Relaxed structures: Rb14BaAu5Br10

A second Ba atom was put on Rb sites at different distances from the first, in Ba-doped Rb3AuBr2. All runs used one cell of 30 atoms, in which the atoms and the lattice relaxed.

Rb14BaAu5Br10 (I4/m), relaxed in r2SCAN:
{"group": "I4/m", "cell": {"a": 10.933, "c": 20.776}, "sites": [["Au", "2b", 0, 0, 0.5], ["Au", "8h", 0.0962, 0.719, 0], ["Ba", "2a", 0, 0, 0], ["Br", "4e", 0, 0, 0.1591], ["Br", "16i", 0.1002, 0.7006, 0.3319], ["Rb", "4e", 0, 0, 0.3328], ["Rb", "8h", 0.0937, 0.699, 0.5], ["Rb", "16i", 0.1007, 0.6978, 0.1663]]}

Rb14BaAu5Br10 (I4/m), relaxed in PBEsol:
{"group": "I4/m", "cell": {"a": 10.792, "c": 20.531}, "sites": [["Au", "2b", 0, 0, 0.5], ["Au", "8h", 0.0958, 0.7207, 0], ["Ba", "2a", 0, 0, 0], ["Br", "4e", 0, 0, 0.1584], ["Br", "16i", 0.1001, 0.7007, 0.3319], ["Rb", "4e", 0, 0, 0.333], ["Rb", "8h", 0.0936, 0.6987, 0.5], ["Rb", "16i", 0.1006, 0.6979, 0.1663]]}

Rb13Ba2Au5Br10 (P1), close pair, relaxed in r2SCAN:
30
Lattice="9.7821 -4.8873 0.0333 -4.8854 -9.7635 0.0108 -7.3574 -2.4148 -10.3994" pbc="T T T"
Rb -2.399 -12.138 -10.356
Rb -7.417 -7.363 -10.363
Ba 2.417 -7.296 -10.355
Rb -7.283 -12.228 -10.34
Rb -2.495 -7.266 -10.334
Rb 0.009 -14.621 -6.968
Rb -0.015 -9.771 -6.983
Rb -4.906 -9.728 -6.952
Br 2.433 -7.316 -7.031
Rb -4.872 -4.882 -7.016
Rb -0.044 -4.856 -6.992
Br -7.336 -7.311 -6.853
Br -7.333 -12.166 -6.832
Br -2.449 -7.323 -6.824
Br -2.474 -12.179 -6.573
Br -0.121 -9.878 -3.513
Br 4.87 -9.746 -3.506
Rb 2.401 -7.387 -3.474
Br 0.121 -4.755 -3.529
Br 4.722 -4.775 -3.509
Rb 2.473 -12.209 -3.4
Br -4.781 -9.846 -3.352
Rb -2.414 -7.223 -3.409
Rb -2.531 -2.412 -3.427
Ba -2.44 -12.202 -3.272
Au 2.269 -2.338 -0.139
Au 2.647 -12.326 0.008
Au -2.547 -7.527 -0.011
Au 2.456 -7.332 -0.018
Au 7.462 -7.144 0.005

Rb13Ba2Au5Br10 (P1), close pair, relaxed in PBEsol:
30
Lattice="9.6547 -4.8226 0.034 -4.821 -9.6327 0.0107 -7.2622 -2.3815 -10.2726" pbc="T T T"
Rb -7.192 -12.069 -10.212
Rb -7.324 -7.264 -10.236
Rb -2.457 -7.164 -10.208
Ba 2.384 -7.2 -10.229
Br 2.401 -7.22 -6.961
Rb 0.007 -14.424 -6.885
Rb -4.843 -9.598 -6.868
Rb -0.017 -9.64 -6.9
Rb -4.809 -4.816 -6.93
Rb -0.041 -4.79 -6.909
Br -7.241 -7.212 -6.767
Br -7.24 -12.003 -6.745
Br -2.419 -7.222 -6.739
Br -2.443 -12.013 -6.474
Br -0.125 -9.749 -3.47
Br 4.806 -9.614 -3.467
Br 0.125 -4.684 -3.486
Br 4.653 -4.703 -3.466
Rb 2.439 -12.043 -3.355
Rb 2.369 -7.286 -3.427
Rb -2.384 -7.126 -3.365
Rb -2.496 -2.378 -3.383
Br -4.713 -9.719 -3.292
Ba -2.409 -12.036 -3.232
Au 2.223 -2.303 -0.145
Au 2.633 -12.17 0.007
Rb 4.903 -9.601 0.033
Au -2.52 -7.448 -0.012
Au 2.427 -7.239 -0.016
Au 7.375 -7.033 0.005

Rb13Ba2Au5Br10 (I4), far pair, relaxed in r2SCAN:
{"group": "I4", "cell": {"a": 10.933, "c": 20.75}, "sites": [["Au", "2a", 0, 0, 0.5118], ["Au", "8c", 0.1, 0.7216, 0.0008], ["Ba", "2a", 0, 0, 0.6658], ["Ba", "2a", 0, 0, 0.9985], ["Br", "2a", 0, 0, 0.1598], ["Br", "2a", 0, 0, 0.8289], ["Br", "8c", 0.0953, 0.7181, 0.6705], ["Br", "8c", 0.0998, 0.7018, 0.3289], ["Rb", "2a", 0, 0, 0.3341], ["Rb", "8c", 0.0932, 0.6982, 0.1641], ["Rb", "8c", 0.0939, 0.6948, 0.4983], ["Rb", "8c", 0.1008, 0.6963, 0.8376]]}

Rb13Ba2Au5Br10 (I4), far pair, relaxed in PBEsol:
{"group": "I4", "cell": {"a": 10.791, "c": 20.492}, "sites": [["Au", "2a", 0, 0, 0.513], ["Au", "8c", 0.0998, 0.7237, 0.0008], ["Ba", "2a", 0, 0, 0.6663], ["Ba", "2a", 0, 0, 0.9981], ["Br", "2a", 0, 0, 0.1585], ["Br", "2a", 0, 0, 0.8289], ["Br", "8c", 0.0949, 0.7184, 0.6705], ["Br", "8c", 0.0997, 0.702, 0.3289], ["Rb", "2a", 0, 0, 0.3342], ["Rb", "8c", 0.0935, 0.6985, 0.164], ["Rb", "8c", 0.0938, 0.6944, 0.4984], ["Rb", "8c", 0.1007, 0.6963, 0.8377]]}
